Relaxed crystal structures

LiMgSCl (Pmn21), relaxed in r2SCAN:
{"group": "Pmn2_1", "cell": {"a": 4.004, "b": 6.848, "c": 6.403}, "sites": [["Mg", "2a", 0, 0.0686, 0], ["Li", "2a", 0, 0.4148, 0.502], ["S", "2a", 0, 0.0893, 0.3766], ["Cl", "2a", 0, 0.4133, 0.8838]]}

MgCN2 (I-4m2), relaxed in r2SCAN:
{"group": "I-4m2", "cell": {"a": 3.435, "c": 9.437}, "sites": [["Mg", "2a", 0, 0, 0], ["C", "2c", 0, 0.5, 0.25], ["N", "4f", 0, 0.5, 0.1204]]}

MgCN2 (F222), relaxed in r2SCAN:
{"group": "F222", "cell": {"a": 3.941, "b": 5.509, "c": 9.619}, "sites": [["Mg", "4a", 0, 0, 0], ["C", "4d", 0.25, 0.25, 0.75], ["N", "8h", 0.25, 0.25, 0.6229]]}

LiMgSCl (Pmc21), relaxed in r2SCAN:
{"group": "Pmc2_1", "cell": {"a": 3.999, "b": 13.672, "c": 6.394}, "sites": [["Mg", "2a", 0, 0.0872, -0.0162], ["Mg", "2b", 0.5, 0.1639, 0.5], ["Li", "2b", 0.5, 0.3366, -0.005], ["Li", "2a", 0, 0.4169, 0.5147], ["S", "2a", 0, 0.0853, 0.369], ["S", "2b", 0.5, 0.1731, 0.8745], ["Cl", "2b", 0.5, 0.3365, 0.383], ["Cl", "2a", 0, 0.4221, 0.8858]]}

NaMgSeCl (Pmc21), relaxed in r2SCAN:
{"group": "Pmc2_1", "cell": {"a": 4.267, "b": 15.043, "c": 6.893}, "sites": [["Mg", "2a", 0, 0.0777, -0.0349], ["Mg", "2b", 0.5, 0.154, 0.486], ["Na", "2b", 0.5, 0.3279, 0.0055], ["Na", "2a", 0, 0.4057, 0.5249], ["Se", "2a", 0, 0.0858, 0.344], ["Se", "2b", 0.5, 0.1561, 0.8525], ["Cl", "2b", 0.5, 0.3133, 0.398], ["Cl", "2a", 0, 0.4259, 0.9088]]}

NaMg2Se2Cl (Pmc21), no spin, relaxed in r2SCAN:
{"group": "Pmc2_1", "cell": {"a": 4.248, "b": 22.388, "c": 6.858}, "sites": [["Mg", "2a", 0, 0.053, -0.0378], ["Mg", "2b", 0.5, 0.1089, 0.4635], ["Mg", "2b", 0.5, 0.2152, -0.04], ["Mg", "2a", 0, 0.2659, 0.4821], ["Na", "2a", 0, 0.3846, -0.0007], ["Na", "2b", 0.5, 0.4358, 0.5184], ["Se", "2a", 0, 0.0558, 0.3398], ["Se", "2b", 0.5, 0.106, 0.84], ["Se", "2b", 0.5, 0.2184, 0.3409], ["Se", "2a", 0, 0.2691, 0.8495], ["Cl", "2a", 0, 0.3729, 0.3922], ["Cl", "2b", 0.5, 0.4509, 0.9033]]}

NaMg2Se2Cl (Cmc21), relaxed in r2SCAN:
{"group": "Cmc2_1", "cell": {"a": 4.174, "b": 44.989, "c": 6.803}, "sites": [["Na", "4a", 0, 0.1936, 0], ["Na", "4a", 0, 0.2747, 0.0005], ["Mg", "4a", 0, 0.0268, 0.0288], ["Mg", "4a", 0, 0.1346, 0.5123], ["Mg", "4a", 0, 0.3914, 0.5316], ["Mg", "4a", 0, 0.4451, 0.028], ["Se", "4a", 0, 0.0274, 0.6502], ["Se", "4a", 0, 0.1364, 0.1421], ["Se", "4a", 0, 0.3906, 0.1499], ["Se", "4a", 0, 0.4457, 0.65], ["Cl", "4a", 0, 0.1877, 0.6023], ["Cl", "4a", 0, 0.2686, 0.587]]}

Na4Mg5Se5Cl4 (Pmn21), no spin, relaxed in r2SCAN:
{"group": "Pmn2_1", "cell": {"a": 4.122, "b": 33.978, "c": 6.727}, "sites": [["Mg", "2a", 0, 0.0188, 0.5289], ["Mg", "2a", 0, 0.0907, 0.029], ["Mg", "2a", 0, 0.8715, 0.0283], ["Mg", "2a", 0, 0.7999, 0.5316], ["Mg", "2a", 0, 0.2358, 0.5127], ["Na", "2a", 0, 0.3134, 0.0008], ["Na", "2a", 0, 0.6418, 0.0046], ["Na", "2a", 0, 0.4196, 0.005], ["Na", "2a", 0, 0.5297, 0.0064], ["Se", "2a", 0, 0.0189, 0.1479], ["Se", "2a", 0, 0.0908, 0.6478], ["Se", "2a", 0, 0.8718, 0.6477], ["Se", "2a", 0, 0.7991, 0.1475], ["Se", "2a", 0, 0.2379, 0.1396], ["Cl", "2a", 0, 0.3065, 0.5994], ["Cl", "2a", 0, 0.6359, 0.5851], ["Cl", "2a", 0, 0.4152, 0.583], ["Cl", "2a", 0, 0.5259, 0.5824]]}

Na4Mg5Se5Cl4 (Pmn21), relaxed in r2SCAN:
{"group": "Pmn2_1", "cell": {"a": 4.122, "b": 33.972, "c": 6.729}, "sites": [["Mg", "2a", 0, 0.0188, 0.5289], ["Mg", "2a", 0, 0.0907, 0.0291], ["Mg", "2a", 0, 0.8715, 0.0285], ["Mg", "2a", 0, 0.7999, 0.5317], ["Mg", "2a", 0, 0.2358, 0.5133], ["Na", "2a", 0, 0.3133, 0.001], ["Na", "2a", 0, 0.6418, 0.0047], ["Na", "2a", 0, 0.4195, 0.0043], ["Na", "2a", 0, 0.5297, 0.0049], ["Se", "2a", 0, 0.0189, 0.1481], ["Se", "2a", 0, 0.0907, 0.648], ["Se", "2a", 0, 0.8718, 0.6481], ["Se", "2a", 0, 0.7991, 0.1479], ["Se", "2a", 0, 0.2379, 0.1402], ["Cl", "2a", 0, 0.3064, 0.6], ["Cl", "2a", 0, 0.6358, 0.585], ["Cl", "2a", 0, 0.4151, 0.5829], ["Cl", "2a", 0, 0.5258, 0.5822]]}

Na4Mg5Se5Cl4 (Pmn21), relaxed in PBEsol:
{"group": "Pmn2_1", "cell": {"a": 4.115, "b": 33.973, "c": 6.698}, "sites": [["Mg", "2a", 0, 0.0189, 0.5296], ["Mg", "2a", 0, 0.0907, 0.0293], ["Mg", "2a", 0, 0.8712, 0.0289], ["Mg", "2a", 0, 0.7997, 0.5328], ["Mg", "2a", 0, 0.2362, 0.5122], ["Na", "2a", 0, 0.3139, -0.0023], ["Na", "2a", 0, 0.6416, 0.0003], ["Na", "2a", 0, 0.4201, -0.0001], ["Na", "2a", 0, 0.5298, 0.0013], ["Se", "2a", 0, 0.019, 0.1473], ["Se", "2a", 0, 0.0908, 0.6469], ["Se", "2a", 0, 0.8716, 0.6469], ["Se", "2a", 0, 0.7989, 0.1472], ["Se", "2a", 0, 0.2386, 0.1373], ["Cl", "2a", 0, 0.307, 0.5956], ["Cl", "2a", 0, 0.6351, 0.5811], ["Cl", "2a", 0, 0.4152, 0.5788], ["Cl", "2a", 0, 0.5256, 0.5784]]}

MgSe (Fm-3m), relaxed in PBEsol:
{"group": "Fm-3m", "cell": {"a": 5.451}, "sites": [["Mg", "4a", 0, 0, 0], ["Se", "4b", 0.5, 0.5, 0.5]]}

Na4Mg5Se5Cl4 (I4/mmm), relaxed in r2SCAN:
{"group": "I4/mmm", "cell": {"a": 3.889, "c": 50.077}, "sites": [["Mg", "2a", 0, 0, 0], ["Se", "4e", 0, 0, 0.0544], ["Mg", "4e", 0, 0, 0.1082], ["Cl", "4e", 0, 0, 0.1647], ["Na", "4e", 0, 0, 0.2216], ["Cl", "4e", 0, 0, 0.2781], ["Na", "4e", 0, 0, 0.3341], ["Se", "4e", 0, 0, 0.3911], ["Mg", "4e", 0, 0, 0.4453], ["Se", "2b", 0, 0, 0.5]]}

Na4Mg5Se5Cl4 (Pmmn), relaxed in r2SCAN:
{"group": "Pmmn", "origin": 2, "cell": {"a": 3.905, "b": 5.489, "c": 35.464}, "sites": [["Mg", "2a", 0.25, 0.25, 0.0268], ["Mg", "2a", 0.25, 0.25, 0.9179], ["Mg", "2a", 0.25, 0.25, 0.135], ["Mg", "2a", 0.25, 0.25, 0.8077], ["Mg", "2a", 0.25, 0.25, 0.2416], ["Na", "2a", 0.25, 0.25, 0.6975], ["Na", "2a", 0.25, 0.25, 0.3578], ["Na", "2a", 0.25, 0.25, 0.5844], ["Na", "2a", 0.25, 0.25, 0.4713], ["Se", "2b", 0.25, 0.75, 0.0272], ["Se", "2b", 0.25, 0.75, 0.9185], ["Se", "2b", 0.25, 0.75, 0.136], ["Se", "2b", 0.25, 0.75, 0.8095], ["Se", "2b", 0.25, 0.75, 0.2438], ["Cl", "2b", 0.25, 0.75, 0.7015], ["Cl", "2b", 0.25, 0.75, 0.3597], ["Cl", "2b", 0.25, 0.75, 0.5855], ["Cl", "2b", 0.25, 0.75, 0.4721]]}
